Relaxed structures from a DFT study of IrI2 adsorbed on Al/Ir-terminated IrAl(110)

They can include metastable forms and reference structures, such as a clean host or a free molecule. Learned potentials proposed many of the starting structures, and made any amorphous part.

A slab (Al32I2Ir33), relaxed in rev-vdW-DF2 with the first 32 atoms held:
67
Lattice="10.4141 0 0 -3.4714 9.8185 0 0 0 22.5" pbc="T T F"
Ir 0.868 1.227 6
Al 3.471 1.227 6
Ir 6.075 1.227 6
Al 8.678 1.227 6
Al 0 3.682 6
Ir 2.603 3.682 6
Al 5.207 3.682 6
Ir 7.81 3.682 6
Ir -0.868 6.136 6
Al 1.736 6.136 6
Ir 4.339 6.136 6
Al 6.943 6.136 6
Al -1.736 8.591 6
Ir 0.868 8.591 6
Al 3.471 8.591 6
Ir 6.075 8.591 6
Al 0 0 8.126
Ir 2.603 0 8.126
Al 5.207 0 8.126
Ir 7.81 0 8.126
Ir -0.868 2.455 8.126
Al 1.736 2.455 8.126
Ir 4.339 2.455 8.126
Al 6.943 2.455 8.126
Al -1.736 4.909 8.126
Ir 0.868 4.909 8.126
Al 3.471 4.909 8.126
Ir 6.075 4.909 8.126
Ir -2.603 7.364 8.126
Al 0 7.364 8.126
Ir 2.603 7.364 8.126
Al 5.207 7.364 8.126
Ir 0.867 1.227 10.204
Al 8.664 1.212 10.25
Ir 6.042 1.25 10.213
Ir 2.603 3.682 10.246
Ir 7.81 3.682 10.192
Ir -0.836 6.114 10.213
Ir 4.34 6.137 10.204
Al 6.957 6.152 10.25
Al -1.745 8.573 10.25
Ir 0.868 8.591 10.192
Al 3.481 8.61 10.25
Ir 6.075 8.591 10.193
Al 3.461 1.224 10.297
Al 0 3.671 10.297
Al 5.207 3.693 10.297
Al 1.746 6.14 10.297
Ir 7.8 0.008 12.274
Ir 9.486 2.393 12.256
Ir 6.135 4.971 12.256
Ir -2.593 7.357 12.274
Ir 2.641 7.442 12.256
Ir -0.906 9.741 12.256
Ir 4.357 2.442 12.357
Ir 0.849 4.923 12.357
Al 5.202 0.001 12.47
Al 1.644 2.325 12.48
Al 6.94 2.459 12.47
Al -1.733 4.905 12.47
Al 3.563 5.039 12.48
Al 0.005 7.363 12.47
Al 5.244 7.417 12.562
Al 6.905 9.766 12.561
Ir 2.604 3.682 14.189
I 4.583 2.284 15.097
I 0.624 5.081 15.097

A slab (Al32I2Ir33), relaxed in rev-vdW-DF2 with the first 32 atoms held:
67
Lattice="10.4141 0 0 -3.4714 9.8185 0 0 0 22.5" pbc="T T F"
Ir 0.868 1.227 6
Al 3.471 1.227 6
Ir 6.075 1.227 6
Al 8.678 1.227 6
Al 0 3.682 6
Ir 2.603 3.682 6
Al 5.207 3.682 6
Ir 7.81 3.682 6
Ir -0.868 6.136 6
Al 1.736 6.136 6
Ir 4.339 6.136 6
Al 6.943 6.136 6
Al -1.736 8.591 6
Ir 0.868 8.591 6
Al 3.471 8.591 6
Ir 6.075 8.591 6
Al 0 0 8.126
Ir 2.603 0 8.126
Al 5.207 0 8.126
Ir 7.81 0 8.126
Ir -0.868 2.455 8.126
Al 1.736 2.455 8.126
Ir 4.339 2.455 8.126
Al 6.943 2.455 8.126
Al -1.736 4.909 8.126
Ir 0.868 4.909 8.126
Al 3.471 4.909 8.126
Ir 6.075 4.909 8.126
Ir -2.603 7.364 8.126
Al 0 7.364 8.126
Ir 2.603 7.364 8.126
Al 5.207 7.364 8.126
Ir 0.868 1.227 10.192
Ir 6.075 1.227 10.246
Al 0.014 3.696 10.25
Ir 2.636 3.659 10.213
Ir 7.811 3.683 10.204
Ir -0.868 6.136 10.193
Al 1.726 6.118 10.249
Ir 4.339 6.136 10.192
Al 6.952 6.154 10.249
Al -1.75 8.576 10.25
Ir 0.867 8.591 10.204
Ir 6.042 8.614 10.213
Al 3.471 1.216 10.297
Al 8.678 1.238 10.297
Al 5.217 3.685 10.297
Al 3.461 8.588 10.297
Ir -0.808 2.516 12.256
Ir 0.879 4.901 12.274
Ir 6.113 4.987 12.256
Ir 2.564 7.285 12.256
Ir 7.799 7.371 12.274
Ir -0.928 9.756 12.256
Ir 4.32 2.467 12.357
Ir 4.358 9.806 12.357
Al -0.002 0.004 12.47
Al 1.738 2.45 12.47
Al 7.034 2.584 12.48
Al 3.476 4.908 12.47
Al 5.201 7.365 12.471
Al 1.645 9.688 12.481
Al -1.698 4.962 12.562
Al -0.038 7.31 12.561
Ir 6.076 1.228 14.189
I 4.097 2.627 15.096
I 4.588 9.654 15.095

A slab (Al32I2Ir33), relaxed in rev-vdW-DF2 with the first 32 atoms held:
67
Lattice="10.4141 0 0 -3.4714 9.8185 0 0 0 22.5" pbc="T T F"
Ir 0.868 1.227 6
Al 3.471 1.227 6
Ir 6.075 1.227 6
Al 8.678 1.227 6
Al 0 3.682 6
Ir 2.603 3.682 6
Al 5.207 3.682 6
Ir 7.81 3.682 6
Ir -0.868 6.136 6
Al 1.736 6.136 6
Ir 4.339 6.136 6
Al 6.943 6.136 6
Al -1.736 8.591 6
Ir 0.868 8.591 6
Al 3.471 8.591 6
Ir 6.075 8.591 6
Al 0 0 8.126
Ir 2.603 0 8.126
Al 5.207 0 8.126
Ir 7.81 0 8.126
Ir -0.868 2.455 8.126
Al 1.736 2.455 8.126
Ir 4.339 2.455 8.126
Al 6.943 2.455 8.126
Al -1.736 4.909 8.126
Ir 0.868 4.909 8.126
Al 3.471 4.909 8.126
Ir 6.075 4.909 8.126
Ir -2.603 7.364 8.126
Al 0 7.364 8.126
Ir 2.603 7.364 8.126
Al 5.207 7.364 8.126
Ir 0.849 1.238 10.209
Ir 6.069 1.235 10.205
Ir 2.604 3.682 10.213
Ir 7.81 3.682 10.225
Ir -0.862 6.129 10.205
Ir 4.358 6.126 10.209
Al -1.739 8.58 10.236
Ir 0.868 8.591 10.188
Al 3.474 8.602 10.236
Ir 6.075 8.591 10.199
Al 3.477 1.214 10.289
Al 8.675 1.225 10.305
Al 0.002 3.692 10.284
Al 5.205 3.672 10.284
Al 6.946 6.139 10.305
Al 1.73 6.15 10.289
Ir 4.385 2.41 12.299
Ir 0.821 4.955 12.299
Ir -2.583 7.411 12.282
Ir 2.642 7.459 12.256
Ir -0.907 9.724 12.256
Ir 4.319 9.772 12.282
Al 1.78 2.302 12.388
Ir -0.871 2.528 12.357
Ir 6.078 4.836 12.357
Al 3.427 5.062 12.387
Al 5.167 0.003 12.544
Al 10.37 0.003 12.513
Al 6.976 2.385 12.466
Al 8.645 4.979 12.466
Al 0.04 7.361 12.544
Al 5.251 7.361 12.513
Ir 2.604 3.683 14.175
I 0.142 3.106 14.908
I 5.066 4.256 14.908
